Relaxed surfaces of Ba8Al10B12O41 (P-1)

Miller indices refer to the conventional cell with roughly a = 9.4 Å, b = 9.9 Å, c = 11.2 Å, alpha = 76.3°, beta = 73.7°, gamma = 78.0°. A slab's termination, or an adsorbate's site, needn't be the most stable one. Unless it was free, the lattice is the bulk crystal's, which may come from another functional.

A (001) slab (10 Al, 12 B, 8 Ba and 41 O atoms), relaxed in r2SCAN:
71
Lattice="9.2546 0 0 2.0371 9.6083 0 0 0 25.1279" pbc="T T F"
Ba 8.383 0.451 8.197
Ba 9.309 5.275 8.315
O 6.757 2.32 8.375
O 2.683 5.445 8.696
O 6.31 8.959 8.736
O 1.687 0.667 8.85
O 7.415 6.815 8.862
B 6.517 3.452 9.047
O 5.357 4.179 9.039
B 2.699 6.794 9.048
B 7.401 8.156 8.951
B 1.849 2.014 9.118
O 10.737 7.453 9.084
O 3.061 2.586 9.225
O 0.665 2.755 9.221
O 3.892 7.413 9.27
O 8.575 8.789 9.416
Al 3.667 4.219 9.503
Al 4.713 8.938 9.459
O 7.516 3.935 9.944
Al 8.806 2.925 10.603
Al 9.475 7.727 10.632
Ba 5.291 1.144 10.758
O 8.246 1.282 10.898
O 9.542 5.949 10.897
Ba 6.075 6.065 11.066
O 5.078 9.189 11.132
O 3.732 4.608 11.186
O 10.665 8.639 11.595
B 8.947 0.351 11.667
O 8.033 7.947 11.826
O 9.456 3.817 11.938
B 9.544 5.201 12.05
Al 2.468 0.448 12.518
O 0.704 0.779 12.475
O 3.181 2.04 12.564
Al 3.893 3.633 12.609
O 5.657 3.301 12.653
B 8.109 8.488 13.078
O 6.16 0.263 13.19
O 9.62 5.742 13.302
B 6.669 3.73 13.461
O 6.988 5.05 13.533
O 4.666 9.081 13.942
O 3.32 4.5 13.996
Ba 2.324 7.624 14.062
O 7.37 2.799 14.23
O 8.111 7.74 14.231
Ba 1.07 2.936 14.37
Al 6.81 1.156 14.525
Al 8.178 5.962 14.496
O 8.1 0.146 15.184
Al 4.731 9.47 15.625
Al 3.685 4.751 15.668
O 9.078 4.9 15.712
O 5.696 1.325 15.907
O 3.301 1.494 15.903
O 4.506 6.276 15.858
B 4.512 2.067 16.01
O 6.916 6.235 16.044
B 9.098 0.628 16.081
B 5.699 6.895 16.08
O 3.041 9.51 16.089
B 10.252 5.533 16.177
O 4.674 3.413 16.278
O 10.238 6.874 16.265
O 2.088 4.73 16.392
O 5.715 8.244 16.432
O 8.858 1.76 16.753
Ba 8.343 8.414 16.813
Ba 7.233 3.63 16.931

A (101) slab (20 Al, 24 B, 16 Ba and 82 O atoms), relaxed in r2SCAN:
142
Lattice="9.8219 0 0 0.7362 12.232 0 0 0 32.5588" pbc="T T F"
O 7.832 3.585 7.678
O 2.899 3.818 7.768
Al 4.332 3.253 8.639
B 7.11 4.074 8.726
O 4.713 1.604 8.775
Al 9.179 3.389 8.819
O 5.742 4.265 8.797
B 2.19 3.95 8.911
O 0.881 4.252 9.098
O 9.618 1.78 9.201
O 7.99 0.008 9.438
O 3.798 12.201 9.4
B 4.321 0.512 9.463
B 9.229 0.562 9.619
O 7.947 4.328 9.84
O 3.102 3.717 10.031
O 5.945 12.097 10.31
O 1.038 12.024 10.356
Ba 9.852 9.498 10.522
Ba 5.049 9.552 10.521
Al 1.969 0.111 10.741
Al 6.867 0.165 10.749
O 1.679 7.508 10.884
O 6.848 7.735 10.881
Ba 5.376 5.552 11.196
Ba 9.854 5.516 11.49
Al 3.009 3.036 11.731
O 2.241 1.48 11.769
O 7.21 1.493 11.796
O 3.11 10.94 11.788
O 7.974 10.975 11.787
B 2.526 7.409 11.935
O 3.87 7.666 11.891
B 7.49 7.58 12.068
O 4.69 2.896 12.168
O 8.803 7.879 12.249
O 2.175 4.26 12.645
Al 6.333 2.672 12.724
O 1.066 10.222 12.823
O 7.102 4.226 12.857
O 6.026 10.108 12.89
B 2.387 10.468 12.884
B 7.29 10.564 12.924
O 6.814 6.923 13.138
O 2.001 6.951 13.193
Ba 9.126 0.396 13.416
Ba 4.039 0.271 13.579
Al 2.425 5.399 13.931
Al 7.301 5.472 14.034
O 3.082 10.363 14.077
O 7.953 10.765 14.138
O 6.218 1.898 14.333
O 4.089 5.547 14.49
O 8.991 5.61 14.49
Ba 4.748 8.29 14.454
Ba 9.899 8.399 14.585
O 1.633 0.445 15.034
O 1.346 5.187 15.295
B 9.808 4.947 15.396
O 6.254 5.316 15.432
O 8.265 1.878 15.542
B 6.9 1.986 15.515
B 4.906 5.057 15.472
O 3.469 1.756 15.711
Al 2.408 10.82 15.696
B 2.113 1.481 15.793
Al 7.304 10.519 15.759
O 10.461 10.892 15.932
O 5.609 10.983 15.859
O 7.397 8.782 16.01
O 2.483 8.96 16.151
O 9.322 4.181 16.407
O 4.409 4.358 16.549
O 1.345 2.249 16.627
O 6.196 2.157 16.699
Al 4.501 2.622 16.8
O 8.337 11.385 16.848
B 9.693 11.66 16.765
Al 9.397 2.321 16.863
B 4.906 11.154 17.044
O 3.541 11.263 17.016
O 5.551 7.825 17.127
B 6.9 8.084 17.087
B 1.997 8.193 17.163
O 0.638 7.954 17.264
O 9.436 0.464 17.524
Ba 1.906 4.742 17.974
Ba 7.057 4.851 18.105
O 2.815 7.531 18.068
O 7.716 7.594 18.069
O 5.588 11.242 18.225
O 3.853 2.376 18.421
O 8.724 2.778 18.482
Al 4.505 7.669 18.525
Al 9.38 7.742 18.628
Ba 7.031 0.637 18.979
Ba 1.943 0.512 19.143
O 4.992 6.218 19.42
O 9.804 6.189 19.366
B 4.516 2.577 19.634
B 9.419 2.673 19.675
O 0.918 2.919 19.736
O 5.78 3.033 19.668
O 4.703 8.915 19.702
Al 5.473 10.469 19.835
O 9.631 8.881 19.913
O 3.003 5.262 20.31
O 7.116 10.245 20.391
B 4.315 5.561 20.491
B 9.28 5.732 20.624
O 7.936 5.474 20.667
O 3.832 2.166 20.772
O 8.696 2.201 20.771
Al 8.797 10.105 20.828
O 4.596 11.648 20.763
O 9.565 11.661 20.789
Ba 1.952 7.625 21.069
Ba 6.43 7.589 21.362
O 4.958 5.406 21.678
O 10.127 5.632 21.674
Al 4.203 0.744 21.81
Al 9.1 0.798 21.818
Ba 1.954 3.643 22.037
Ba 6.757 3.589 22.037
O 5.861 1.044 22.248
O 0.946 1.117 22.202
O 8.703 9.424 22.528
O 3.859 8.813 22.719
B 1.841 0.347 22.94
B 6.749 0.397 23.095
O 3.08 0.9 23.121
O 8.007 0.939 23.158
O 2.188 11.36 23.358
O 1.103 8.889 23.461
B 9.615 9.19 23.648
Al 2.627 9.752 23.74
O 6.064 8.876 23.762
B 4.696 9.067 23.833
O 7.092 11.536 23.783
Al 7.473 9.887 23.92
O 8.907 9.323 24.79
O 3.974 9.556 24.881

A (021) slab (30 Al, 36 B, 24 Ba and 123 O atoms), relaxed in r2SCAN with the first 77 atoms held:
213
Lattice="9.2546 0 0 -4.324 21.6098 0 0 0 29.5793" pbc="T T F"
Ba -1.144 7.79 12.207
O 1.463 9.973 12.391
O -0.694 20.841 12.362
O 1.467 6.976 12.544
O -0.699 17.718 12.573
Ba 4.075 9.159 12.728
O 0.188 12.511 12.756
O 2.249 1.727 12.926
Ba 1.961 19.969 12.888
B 8.259 3.872 13.038
B -2.661 14.996 12.961
O 5.911 2.321 13.249
O 4.073 13.28 13.262
Al 0.099 14.167 13.264
Al 0.494 10.966 13.44
Ba 3.071 15.768 13.387
Al 2.634 0.137 13.485
O 8.139 5.156 13.511
Ba 5.047 4.94 13.639
O -1.119 10.22 13.572
O -1.632 14.38 13.614
O 5.871 15.989 13.613
O -3.276 20.952 13.592
O 6.028 11.305 13.735
O 8.087 0.182 13.843
O 8.491 2.771 13.817
O 5.925 7.518 13.81
B 1.509 7.071 13.925
B -0.584 17.903 13.928
O 3.905 18.392 13.858
Al 7.053 1.57 14.411
B 7.092 10.669 14.385
B 4.942 21.367 14.439
O 2.761 7.215 14.498
Al 4.686 12.197 14.468
O 0.656 18.024 14.494
O 0.347 7.112 14.63
O -1.735 18.03 14.674
O 0.894 14.491 14.79
O 5.764 0.262 14.949
O 3.522 10.953 14.905
O 3.35 0.158 15.082
B 6.1 7.616 15.14
O 1.131 10.959 15.085
Al -2.899 16.786 15.112
Al -0.941 5.803 15.169
B 3.95 18.314 15.194
B 4.602 0.303 15.655
O 7.279 7.192 15.736
O -2.117 10.591 15.722
B 2.371 11.08 15.652
O 6.875 4.602 15.762
O 5.014 17.678 15.845
O -4.138 21.465 15.77
Ba 1.064 2.433 15.94
O 5.064 8.031 15.987
O 5.171 12.994 15.966
O 3.419 14.603 15.965
O 2.907 18.763 16.007
O 7.227 2.217 16.068
Al 3.478 7.236 16.095
Al 1.294 18.017 16.14
Ba -1.283 13.215 16.193
O 0.201 5.052 16.33
Al 1.689 14.816 16.315
O -2.286 15.703 16.317
B 7.107 3.501 16.541
B 4.448 13.987 16.618
O 3.862 5.646 16.653
Ba -0.173 9.014 16.692
O 1.599 16.472 16.823
Ba -2.288 19.824 16.851
O 4.644 0.397 17.035
O 2.487 11.265 17.007
O 2.481 8.142 17.217
O 0.324 19.01 17.189
Ba 2.932 21.193 17.373
O 1.626 0.608 8.253
O 1.183 3.882 8.313
O 7.255 9.461 8.414
Ba 0.995 18.586 8.398
O 6.103 1.424 8.668
Ba 3.074 7.847 8.714
O -1.833 18.972 8.667
Al 0.97 2.14 8.827
Ba 4.124 3.431 8.75
O 3.421 12.468 8.796
B 7.154 2.302 8.939
O 4.825 20.036 8.946
Al -2.771 20.572 8.925
B 4.667 13.117 9.023
O 8.46 1.91 9.069
O 4.778 5.972 9.09
O 4.905 14.457 9.05
O 6.74 3.594 9.157
B 0.909 4.89 9.233
O 2.23 16.528 9.214
O 4.935 9.549 9.311
B 6.312 9.552 9.399
O 5.58 12.161 9.386
B -1.867 17.766 9.37
O 2.507 20.391 9.367
O -0.326 5.329 9.599
Al -0.81 10.114 9.585
Ba 1.283 13.734 9.572
O -0.312 11.723 9.691
O -2.98 17.05 9.661
Al 5.854 0.151 9.843
O 1.985 5.6 9.812
Al 4.073 11.105 9.833
B 3.824 20.187 9.84
O -0.635 17.287 9.86
O -0.016 20.978 10.047
Al 5.339 15.646 10.237
O 1.914 2.456 10.301
Al 7.515 4.644 10.32
O 2.633 9.94 10.272
B 5.068 6.159 10.387
O 0.441 9.1 10.355
B 2.72 16.87 10.416
O 6.922 9.719 10.665
O -2.308 20.77 10.652
O 3.983 16.589 10.923
O 6.28 5.792 10.968
B 1.487 9.753 11.004
B -0.997 20.883 11.008
O 4.06 6.72 11.241
O 3.99 20.195 11.187
O 4.547 2.528 11.302
O 2.99 13.812 11.312
O 1.845 17.561 11.307
O 6.282 0.875 11.404
Ba -2.18 12.331 11.446
Al 0.205 16.85 11.367
Al 2.447 5.911 11.502
Ba -0.11 1.092 11.632
O 4.126 11.654 11.551
O -2.973 14.867 11.61
Al 2.823 2.798 11.731
O 8.056 3.679 11.683
O 0.454 15.225 11.913
B 5.578 1.911 11.992
B 3.688 12.907 11.983
Ba -3.419 18.605 12.074
O 2.804 4.441 12.316
O 3.307 2.932 17.264
Ba 5.206 10.378 17.505
B 0.533 5.462 17.588
B -1.901 16.076 17.597
O 1.333 13.758 17.666
Al 3.288 4.575 17.848
O 7.31 3.694 17.897
Ba 6.221 6.281 17.947
O 4.76 14.116 17.97
O -2.339 17.329 18.029
Al 3.665 1.462 18.078
Ba 3.967 16.652 18.134
O -0.171 6.498 18.175
Al 1.582 12.133 18.213
O 2.052 0.653 18.339
O 1.564 4.845 18.277
O -0.057 11.422 18.272
O -1.203 15.171 18.267
O 7.052 8.788 18.393
O -0.169 1.581 18.611
B 2.784 8.1 18.571
B 0.301 19.23 18.575
O -2.196 12.394 18.656
O 4.095 8.213 18.927
O 4.12 19.264 18.915
B 1.044 1.214 19.193
B -0.932 12.113 19.163
O 1.347 19.883 19.224
Al 7.851 2.73 19.259
O 4.197 4.917 19.279
Al 5.703 13.337 19.343
O -0.846 19.043 19.308
O 1.803 8.005 19.533
Al 0.257 7.222 19.736
B 7.218 8.796 19.739
O 2.423 11.696 19.719
Al -2.286 17.878 19.747
O 4.127 1.773 19.767
O 4.767 11.933 19.918
O 2.099 17.26 19.889
O 6.438 2.044 19.981
Ba 0.504 15.249 20.008
Al 2.597 18.869 19.994
O -0.72 8.592 20.212
B 3.655 11.217 20.209
O 5.462 16.822 20.194
B 4.73 19.431 20.18
B 5.203 2.483 20.347
O -3.148 19.434 20.268
O -0.629 3.779 20.422
O -0.443 12.455 20.366
O 1.333 1.401 20.489
O 6.906 5.463 20.51
O 6.137 14.526 20.529
B 8.211 5.071 20.641
O 6.217 8.947 20.634
B -2.88 15.866 20.556
Al 4.558 8.411 20.654
Ba 1.988 3.942 20.829
Al 5.141 5.234 20.753
O -1.633 16.515 20.783
O 0.009 5.949 20.911
O 3.62 10.011 20.912
Ba -1.286 21.136 20.866
Ba 0.792 10.397 21.182
O 3.787 19.522 21.165
O 4.928 3.491 21.266
O 4.485 6.765 21.327

A (100) slab (20 Al, 24 B, 16 Ba and 82 O atoms), relaxed in r2SCAN:
142
Lattice="9.8219 0 0 2.6556 10.7858 0 0 0 33.4108" pbc="T T F"
O 4.74 4.105 8.298
O 9.675 3.948 8.385
O 6.269 5.893 8.492
O 11.123 5.828 8.565
O 7.809 10.059 8.622
O 3.041 10.212 8.558
B 9.961 5.182 8.831
B 5.084 5.313 8.769
O 3.21 0.74 8.948
B 4.552 0.462 9.049
O 8.143 0.651 8.988
Ba 7.318 3.521 9.144
B 9.451 0.397 9.165
Ba 2.536 3.539 9.191
Al 9.284 10.704 9.448
Al 4.46 10.718 9.523
O 5.495 1.279 9.651
O 9.097 5.78 9.85
O 4.266 5.917 9.828
Ba 2.282 7.66 9.784
Ba 7.202 7.644 9.86
O 0.471 1.096 10.094
O 4.911 9.423 10.586
O 9.757 9.453 10.582
O 9.341 3.51 11.46
O 4.149 3.666 11.532
Al 9.495 5.228 11.492
Al 4.553 5.334 11.487
Al 10.086 1.992 11.739
O 6.228 5.746 11.827
O 11.136 5.852 11.77
B 4.39 9.399 11.872
B 9.271 9.352 11.874
O 3.044 9.215 12.029
O 7.937 9.133 12.087
O 1.927 1.993 12.233
Al 3.576 2.447 12.607
O 8.43 6.049 12.621
O 3.509 6.28 12.556
O 4.528 0.992 12.845
O 9.168 0.976 12.828
B 2.167 6.12 12.802
B 7.08 5.931 12.897
O 10.114 9.444 12.937
O 5.213 9.539 12.944
Al 6.874 10.109 13.086
Al 11.751 10.06 13.087
O 1.713 6.329 14.091
O 6.641 6.122 14.176
O 3.519 3.073 14.292
Ba 6.51 1.331 14.751
O 2.412 9.757 14.752
O 7.301 9.771 14.769
Ba 9.08 7.623 14.874
Ba 4.358 7.707 14.862
Ba 1.397 1.333 14.966
B 4.221 3.949 15.064
O 5.585 3.873 15.177
O 10.628 3.899 15.388
Al 1.823 5.294 15.504
B 9.272 3.77 15.638
O 8.504 4.906 15.673
O 3.527 4.926 15.777
Al 6.73 5.123 15.79
O 8.793 2.505 15.85
B 11.496 10.149 15.881
B 6.597 10.264 15.874
O 10.191 9.863 16.019
O 5.349 9.885 16.166
O 4.594 0.485 16.595
O 6.071 6.59 16.63
O 9.509 0.179 16.781
O 10.986 6.284 16.816
O 3.065 7.67 17.244
O 8.044 7.692 17.392
B 1.817 7.291 17.537
B 6.74 7.406 17.53
Al 8.85 1.647 17.621
O 2.231 1.843 17.634
O 6.787 4.264 17.56
O 7.076 1.863 17.738
B 6.308 2.999 17.773
Al 3.935 1.475 17.907
O 4.953 2.87 18.022
O 9.995 2.896 18.234
B 1.537 2.821 18.347
Ba 4.361 5.436 18.444
Ba 4.056 9.848 18.548
Ba 9.156 9.932 18.537
O 10.935 7.784 18.642
Ba 9.071 5.439 18.659
O 6.002 7.798 18.658
O 2.24 3.696 19.119
O 8.939 0.647 19.235
O 4.046 0.44 19.32
Al 11.362 7.446 20.325
Al 6.485 7.496 20.324
B 8.5 0.838 20.514
O 3.201 8.016 20.467
O 8.121 8.112 20.474
B 3.592 0.65 20.609
O 6.412 5.793 20.583
O 11.052 5.777 20.565
O 7.15 0.72 20.79
Al 2.182 4.322 20.804
O 2.249 0.489 20.855
O 3.832 4.777 21.178
O 10.299 8.422 21.324
O 5.37 8.34 21.381
B 4.024 8.156 21.539
B 8.965 8.203 21.537
O 4.444 0.917 21.641
O 9.352 1.024 21.584
Al 5.494 4.777 21.672
Al 1.205 1.435 21.924
Al 6.085 1.541 21.919
O 1.61 3.103 21.879
O 6.239 3.259 21.951
O 3.503 8.133 22.825
O 8.479 8.102 22.829
O 5.287 5.673 23.317
O 1.492 0.852 23.583
O 6.483 0.989 23.561
Ba 6.132 9.895 23.627
Ba 11.034 9.911 23.551
O 10.086 5.49 23.759
Al 3.954 6.837 23.888
Al 8.952 6.851 23.963
Ba 3.223 3.231 24.22
B 6.13 6.373 24.246
Ba 8.263 3.249 24.267
O 7.437 6.118 24.423
B 11.028 6.307 24.362
O 2.548 6.029 24.463
B 0.674 1.456 24.641
B 5.619 1.587 24.579
O 4.458 0.941 24.846
O 10.427 7.496 24.789
O 9.312 0.876 24.919
O 5.373 7.343 24.853
O 5.905 2.821 25.026
O 1.018 2.664 25.113

A (010) slab (20 Al, 24 B, 16 Ba and 82 O atoms), relaxed in r2SCAN with the first 78 atoms held:
142
Lattice="9.2546 0 0 -3.1805 10.6428 0 0 0 34.7572" pbc="T T F"
O -1.143 8.801 12.127
O 3.134 6.94 12.532
O 0.45 4.93 12.714
B 0.559 1.604 12.84
Ba 3.104 3.916 12.806
Ba 5.934 7.04 12.833
O 5.048 2.074 12.991
O 1.382 8.389 13.234
Al 7.499 0.082 13.418
O 1.8 1.465 13.403
O 8.663 1.392 13.568
B 2.411 7.549 13.552
Al -0.349 8.427 13.642
O 7.122 4.493 13.869
O 4.932 9.225 14.031
Al -0.547 5.256 14.119
B 5.093 1.421 14.159
O -0.932 6.93 14.311
O 6.157 0.565 14.467
O 4.906 5.139 14.461
B 6.085 4.497 14.812
O -0.438 9.696 14.821
Al 2.437 0.741 14.88
O 2.73 7.324 14.861
O 4.05 1.47 15.086
B 5.078 8.811 15.347
O 2.584 4.729 15.491
O 0.169 4.577 15.565
Al 3.872 6.141 15.578
O 5.31 7.48 15.568
O 6.26 4.005 16.052
B 1.421 4.458 16.144
O 1.467 1.177 16.258
Ba 8.11 2.056 16.309
O 4.959 9.76 16.333
Ba 1.866 9.51 16.355
Ba 7.138 6.25 17.33
Ba 4.075 3.061 17.376
O 1.463 3.94 17.427
O 4.046 6 17.352
B 1.509 0.659 17.541
O 5.925 1.112 17.632
O 2.761 0.539 18.119
O 3.694 8.28 18.117
Al 5.133 9.619 18.107
O 0.347 0.388 18.194
B 3.926 6.948 18.337
O 8.135 3.647 18.598
Al 0.494 4.376 18.804
O 6.275 8.436 18.824
B 6.1 0.62 18.872
O 0.188 6.064 18.863
O 6.028 4.552 19.218
O 4.099 10.621 19.224
O 0.682 8.83 19.374
B 7.092 3.696 19.526
Al 0.297 10.504 19.565
O 4.073 6.535 19.654
O 5.064 0.623 19.816
Al 0.099 7.333 20.043
O 3.522 3.725 20.117
B 6.594 8.211 20.132
O 1.131 3.652 20.282
Al 4.686 5.035 20.266
O -1.632 7.371 20.451
O 7.137 3.043 20.694
B 2.371 3.513 20.844
Ba -0.173 1.201 20.878
Ba 3.071 8.72 20.852
O 2.481 0.187 20.97
O 5.871 8.82 21.152
O 0.894 6.959 21.557
O 5.171 5.098 21.962
O 2.487 3.088 22.144
Ba 5.141 2.074 22.236
Ba -1.283 5.198 22.263
B -0.584 10.405 22.27
O 7.085 0.232 22.421
O 2.797 8.415 7.815
O 6.943 1.582 7.935
O 3.86 2.24 7.931
Ba 5.084 8.044 7.983
Al 5.288 1.287 8.363
B 7.978 1.221 8.723
B 2.215 9.036 8.833
O 1.679 10.307 8.766
O -0.184 1.97 8.953
O 6.109 5.575 9.101
B 3.721 2.482 9.272
O -1.654 7.914 9.426
O 4.684 10.598 9.392
Al -1.668 6.254 9.629
O 4.065 6.467 9.839
Al 1.195 1.728 10.024
O 4.919 2.132 9.961
O 2.591 2.794 9.964
O 1.799 0.106 10.097
B 5.082 5.584 10.094
O 2.163 8.487 10.141
Al -1.886 9.2 10.61
O 1.454 5.718 10.711
B 4.744 10.131 10.696
O -0.88 5.346 10.814
Al 2.664 6.956 10.79
O 5.601 9.095 10.927
O 5.223 4.943 11.258
Ba 6.999 3.002 11.449
B 0.379 5.355 11.418
Ba 1.036 10.559 11.366
O 0.419 2.082 11.576
O 7.133 0.033 11.681
O 3.412 6.576 22.627
O 0.664 10.295 22.835
B 4.357 5.644 22.924
Al 6.389 8.794 22.88
O -1.719 10.13 23.004
Al 1.671 6.599 23.054
O -0.04 2.607 23.648
Al 1.541 3.445 23.644
O 1.076 5.099 23.623
O 6.926 7.292 23.644
B 3.957 10.192 23.565
O 4.943 9.241 23.77
O 6.971 3.386 24.102
O 4.524 5.251 24.204
O 1.632 7.881 24.208
Al 1.28 9.565 24.358
B 8.084 2.546 24.505
O 2.956 10.235 24.53
O 2.63 2.881 24.874
Al 5.844 4.407 25.036
B 6.805 7.15 25.073
Ba 3.962 7.571 25.451
O 8.004 1.762 25.577
O 6.695 5.843 25.554
Ba 1.394 0.352 25.771
O 6.552 8.232 25.822
O 0.583 10.167 25.785
O 4.797 3.322 25.936
B 3.457 2.804 25.988
Ba 5.572 0.994 26.752
O 3.148 2.047 27.039

A (111) slab (20 Al, 24 B, 16 Ba and 82 O atoms), relaxed in r2SCAN:
142
Lattice="12.0171 0 0 5.2794 11.0586 0 0 0 29.2483" pbc="T T F"
O 5.841 2.964 7.956
O 2.488 3.716 8.163
O 9.961 9.017 8.225
O 8.085 3.74 8.407
Al 4.253 3.561 8.471
Ba 14.353 6.329 8.463
B 10.965 8.356 8.532
O 7.027 6.559 8.628
Al 8.237 5.404 8.724
O 1.41 1.573 8.841
B 6.883 3.143 8.815
O 8.38 0.27 8.927
O 11.998 7.78 9.02
Ba 10.464 1.708 9.1
O 4.567 5.149 9.117
B 2.279 2.685 9.286
B 1.428 0.3 9.396
O 9.65 6.048 9.393
O 5.472 10.704 9.376
O 3.69 2.343 9.582
Al 5.574 6.472 9.624
O 4.605 7.914 9.565
Ba 5.293 0.409 9.745
B 13.806 10.443 9.916
O 7.77 10.814 10.034
O 6.768 2.807 10.148
O 11.114 4.442 10.338
B 10.622 5.712 10.343
Al 4.605 9.479 10.316
Ba 8.118 8.324 10.519
O 12.714 9.824 10.513
O 15.049 10.194 10.535
O 1.736 3.211 10.552
O 14.006 6.027 10.793
Al 11.936 8.245 10.94
O 6.206 6.15 11.224
O 11.001 6.672 11.22
Al 12.333 3.717 11.363
O 10.446 9.204 11.43
O 9.242 1.996 11.483
Al 7.653 2.71 11.668
Ba 3.96 4.234 11.697
O 11.573 2.134 11.781
B 14.012 6.724 11.934
O 5.487 9.447 11.896
O 4.431 1.315 12.146
O 13.157 7.788 12.175
B 10.33 1.919 12.32
Ba 1.903 0.715 12.483
O 7.76 4.159 12.587
O 6.757 1.559 12.669
Al 7.01 5.724 12.703
B 10.142 9.496 12.753
O 14.896 6.351 12.942
B 5.402 1.619 13.003
O 12.572 4.422 12.967
O 8.778 9.641 13.057
O 8.13 6.965 13.195
B 5.234 9.103 13.198
Ba 13.621 10.38 13.153
O 10.145 1.538 13.621
O 15.969 8.917 13.678
O 11.087 9.494 13.709
O 2.456 3.262 13.825
B 13.359 4.069 14.036
O 5.774 5.443 13.966
Al 7.92 8.452 14.046
Ba 11.346 6.734 14.057
O 6.262 9.019 14.113
Al 15.254 7.417 14.246
O 5.109 2.125 14.27
Al 3.565 2.552 15.003
O 13.71 7.844 14.979
O 0.539 0.95 15.136
Al 10.899 1.517 15.202
Ba 7.473 3.235 15.191
B 5.46 5.9 15.212
O 13.045 4.526 15.283
O 4.346 6.707 15.423
O 7.732 0.475 15.539
O 2.85 1.052 15.571
O 8.673 8.431 15.628
B 1.568 0.866 16.05
O 10.688 3.004 16.053
Ba 10.477 10.648 16.096
O 10.041 0.328 16.191
B 13.416 8.35 16.246
O 3.922 3.618 16.306
O 6.247 5.547 16.281
B 8.677 0.473 16.495
Al 11.809 4.245 16.545
O 12.061 8.41 16.579
O 11.059 5.81 16.661
Ba 4.899 9.254 16.765
B 8.489 8.05 16.928
O 5.661 2.181 17.073
O 14.388 8.654 17.102
B 4.806 3.245 17.314
O 1.315 0.522 17.352
O 7.246 7.835 17.467
Ba 2.842 5.735 17.551
Al 11.165 7.259 17.581
O 8.373 0.765 17.818
O 9.577 7.973 17.765
Al 6.485 6.252 17.885
O 7.817 3.297 18.028
O 12.613 3.819 18.024
Al 6.883 1.724 18.308
O 4.813 3.942 18.455
O 6.105 0.145 18.735
Ba 10.701 1.645 18.729
O 5.065 6.758 18.697
O 9.049 10.833 18.714
Al 2.196 0.49 18.933
B 8.197 4.257 18.906
O 7.705 5.527 18.91
O 12.05 7.162 19.1
O 16.328 10.213 19.214
B 10.292 10.585 19.333
Ba 13.526 9.56 19.503
Al 13.244 3.497 19.625
O 2.197 2.055 19.683
O 15.129 7.626 19.666
O 9.169 3.921 19.855
B 5.374 9.669 19.853
O 6.609 10.323 19.872
B 4.523 7.284 19.962
O 14.252 4.82 20.131
Ba 8.354 8.261 20.149
O 6.821 2.189 20.228
O 10.438 9.699 20.321
B 11.936 6.826 20.433
O 5.391 8.396 20.407
Al 10.581 4.565 20.525
O 11.792 3.41 20.62
B 7.854 1.613 20.716
Ba 4.465 3.64 20.785
O 10.734 6.229 20.841
Al 14.566 6.408 20.777
O 8.858 0.952 21.023
O 4.314 6.253 21.085
O 12.978 7.005 21.292
